Relaxed structures from a DFT study of CHCHC adsorbed on Si-terminated NiSi2(111)

They can include metastable forms and reference structures, such as a clean host or a free molecule. Learned potentials proposed many of the starting structures, and made any amorphous part.

A slab (C3H2Ni36Si72), relaxed in rev-vdW-DF2 with the first 54 atoms held:
113
Lattice="11.5344 0 0 -5.7672 9.9891 0 0 0 27.5" pbc="T T F"
Si 0 2.22 6
Si 3.845 2.22 6
Si 7.69 2.22 6
Si -1.922 5.55 6
Si 1.922 5.55 6
Si 5.767 5.55 6
Si -3.845 8.879 6
Si 0 8.879 6
Si 3.845 8.879 6
Ni 1.922 1.11 6.785
Ni 5.767 1.11 6.785
Ni 9.612 1.11 6.785
Ni 0 4.44 6.785
Ni 3.845 4.44 6.785
Ni 7.69 4.44 6.785
Ni -1.922 7.769 6.785
Ni 1.922 7.769 6.785
Ni 5.767 7.769 6.785
Si 0 0 7.57
Si 3.845 0 7.57
Si 7.69 0 7.57
Si -1.922 3.33 7.57
Si 1.922 3.33 7.57
Si 5.767 3.33 7.57
Si -3.845 6.659 7.57
Si 0 6.659 7.57
Si 3.845 6.659 7.57
Si 1.922 1.11 9.139
Si 5.767 1.11 9.139
Si 9.612 1.11 9.139
Si 0 4.44 9.139
Si 3.845 4.44 9.139
Si 7.69 4.44 9.139
Si -1.922 7.769 9.139
Si 1.922 7.769 9.139
Si 5.767 7.769 9.139
Ni 0 0 9.924
Ni 3.845 0 9.924
Ni 7.69 0 9.924
Ni -1.922 3.33 9.924
Ni 1.922 3.33 9.924
Ni 5.767 3.33 9.924
Ni -3.845 6.659 9.924
Ni 0 6.659 9.924
Ni 3.845 6.659 9.924
Si 0 2.22 10.709
Si 3.845 2.22 10.709
Si 7.69 2.22 10.709
Si -1.922 5.55 10.709
Si 1.922 5.55 10.709
Si 5.767 5.55 10.709
Si -3.845 8.879 10.709
Si 0 8.879 10.709
Si 3.845 8.879 10.709
Si -1.893 3.298 12.273
Si 1.959 3.308 12.282
Si 5.792 3.317 12.282
Si -3.818 6.644 12.259
Si 0.042 6.65 12.273
Si 3.882 6.668 12.278
Si -1.899 9.973 12.282
Si 1.944 9.976 12.277
Si 5.778 9.952 12.278
Ni 0.03 2.164 13.036
Ni -1.899 5.536 13.026
Ni 1.986 5.552 13.036
Ni 3.877 2.201 13.075
Ni 7.719 2.206 13.06
Ni 5.809 5.546 13.06
Ni -3.821 8.845 13.06
Ni 0.027 8.861 13.06
Ni 3.845 8.879 13.131
Si 0.052 4.41 13.726
Si 1.953 1.075 13.835
Si 3.891 4.431 13.835
Si 5.811 1.085 13.87
Si 9.634 1.118 13.933
Si 7.725 4.425 13.854
Si -1.892 7.746 13.854
Si 1.927 7.746 13.932
Si 5.781 7.761 13.88
Si 0.049 2.151 15.436
Si -1.856 5.511 15.354
Si 2.007 5.541 15.436
Si 5.843 5.546 15.444
Si -3.804 8.815 15.444
Si 3.902 2.186 15.472
Si 7.713 2.202 15.457
Si 0.027 8.867 15.457
Si 3.83 8.888 15.537
Ni 0.134 4.362 15.936
Ni 1.989 1.032 16.12
Ni 3.946 4.421 16.12
Ni 5.806 1.087 16.175
Ni 7.778 4.435 16.163
Ni -1.874 7.694 16.163
Ni 5.767 7.769 16.186
Ni 9.643 1.174 16.28
Ni 1.882 7.711 16.28
Si 1.997 3.286 16.838
Si 0.047 0.01 16.919
Si 5.841 3.324 16.896
Si -3.82 6.644 16.91
Si 3.86 6.613 16.919
Si -1.88 9.928 16.896
Si 1.943 9.977 16.952
Si -1.773 3.557 17.077
Si -0.123 6.416 17.078
C -0.437 4.691 17.871
C 1.609 3.508 18.647
C 0.46 4.171 18.917
H 2.254 3.133 19.447
H 0.155 4.345 19.959

A slab (C3H2Ni36Si72), relaxed in rev-vdW-DF2 with the first 54 atoms held:
113
Lattice="11.5344 0 0 -5.7672 9.9891 0 0 0 27.5" pbc="T T F"
Si 0 2.22 6
Si 3.845 2.22 6
Si 7.69 2.22 6
Si -1.922 5.55 6
Si 1.922 5.55 6
Si 5.767 5.55 6
Si -3.845 8.879 6
Si 0 8.879 6
Si 3.845 8.879 6
Ni 1.922 1.11 6.785
Ni 5.767 1.11 6.785
Ni 9.612 1.11 6.785
Ni 0 4.44 6.785
Ni 3.845 4.44 6.785
Ni 7.69 4.44 6.785
Ni -1.922 7.769 6.785
Ni 1.922 7.769 6.785
Ni 5.767 7.769 6.785
Si 0 0 7.57
Si 3.845 0 7.57
Si 7.69 0 7.57
Si -1.922 3.33 7.57
Si 1.922 3.33 7.57
Si 5.767 3.33 7.57
Si -3.845 6.659 7.57
Si 0 6.659 7.57
Si 3.845 6.659 7.57
Si 1.922 1.11 9.139
Si 5.767 1.11 9.139
Si 9.612 1.11 9.139
Si 0 4.44 9.139
Si 3.845 4.44 9.139
Si 7.69 4.44 9.139
Si -1.922 7.769 9.139
Si 1.922 7.769 9.139
Si 5.767 7.769 9.139
Ni 0 0 9.924
Ni 3.845 0 9.924
Ni 7.69 0 9.924
Ni -1.922 3.33 9.924
Ni 1.922 3.33 9.924
Ni 5.767 3.33 9.924
Ni -3.845 6.659 9.924
Ni 0 6.659 9.924
Ni 3.845 6.659 9.924
Si 0 2.22 10.709
Si 3.845 2.22 10.709
Si 7.69 2.22 10.709
Si -1.922 5.55 10.709
Si 1.922 5.55 10.709
Si 5.767 5.55 10.709
Si -3.845 8.879 10.709
Si 0 8.879 10.709
Si 3.845 8.879 10.709
Si -1.892 3.308 12.272
Si 1.953 3.319 12.279
Si 5.794 3.314 12.276
Si -3.805 6.639 12.271
Si 0.034 6.64 12.276
Si 3.878 6.646 12.277
Si -5.73 9.966 12.272
Si -1.894 9.972 12.276
Si 1.949 9.97 12.272
Ni 0.034 2.194 13.049
Ni 3.871 2.203 13.066
Ni 7.718 2.201 13.052
Ni -1.881 5.521 13.063
Ni 1.959 5.539 13.065
Ni 5.809 5.536 13.058
Ni -3.808 8.851 13.068
Ni 0.029 8.858 13.059
Ni 3.88 8.871 13.069
Si 1.953 1.086 13.841
Si 3.886 4.424 13.841
Si 5.796 1.084 13.851
Si 9.643 1.102 13.86
Si 0.048 4.413 13.866
Si 7.727 4.422 13.857
Si -1.881 7.735 13.86
Si 1.955 7.758 13.859
Si 5.799 7.752 13.863
Si 0.054 2.174 15.422
Si 7.679 2.17 15.418
Si -1.856 5.495 15.441
Si 5.842 5.532 15.439
Si 0.039 8.846 15.443
Si 3.9 2.196 15.462
Si 1.982 5.543 15.458
Si -3.791 8.84 15.451
Si 3.893 8.872 15.455
Ni 1.972 1.075 16.128
Ni 3.933 4.432 16.129
Ni 5.793 1.066 16.162
Ni 9.642 1.123 16.16
Ni 0.101 4.384 16.168
Ni 7.744 4.402 16.165
Ni -1.872 7.708 16.166
Ni 1.972 7.759 16.166
Ni 5.815 7.753 16.168
Si 2.049 3.338 16.905
Si 5.822 3.296 16.922
Si -3.805 6.62 16.913
Si 0.059 6.64 16.942
Si 3.897 6.63 16.887
Si -1.888 9.944 16.9
Si -5.732 9.975 16.903
Si 1.969 9.982 16.9
Si 9.548 3.311 17.014
C -0.533 3.786 17.942
C 1.645 3.047 18.679
C 0.297 3.246 18.933
H 2.316 2.59 19.411
H -0.152 2.904 19.877
